Relaxed crystal structures

Li5NiN2 (Pmmm), relaxed in r2SCAN:
{"group": "Pmmm", "cell": {"a": 3.658, "b": 6.346, "c": 3.616}, "sites": [["N", "1a", 0, 0, 0], ["N", "1f", 0.5, 0.5, 0], ["Ni", "1c", 0, 0, 0.5], ["Li", "1h", 0.5, 0.5, 0.5], ["Li", "2m", 0, 0.3384, 0], ["Li", "2o", 0.5, 0.1721, 0]]}

LiSr2NiN2 (Pmmm), relaxed in HSE06:
{"group": "Pmmm", "cell": {"a": 3.55, "b": 4.013, "c": 7.297}, "sites": [["Sr", "2q", 0, 0, 0.2506], ["Ni", "1f", 0.5, 0.5, 0], ["Li", "1h", 0.5, 0.5, 0.5], ["N", "1e", 0, 0.5, 0], ["N", "1d", 0.5, 0, 0.5]]}

LiBa2NiN2 (Pmmm), relaxed in r2SCAN:
{"group": "Pmmm", "cell": {"a": 3.591, "b": 4.118, "c": 7.981}, "sites": [["Ba", "2q", 0, 0, 0.2488], ["Ni", "1f", 0.5, 0.5, 0], ["Li", "1h", 0.5, 0.5, 0.5], ["N", "1e", 0, 0.5, 0], ["N", "1d", 0.5, 0, 0.5]]}
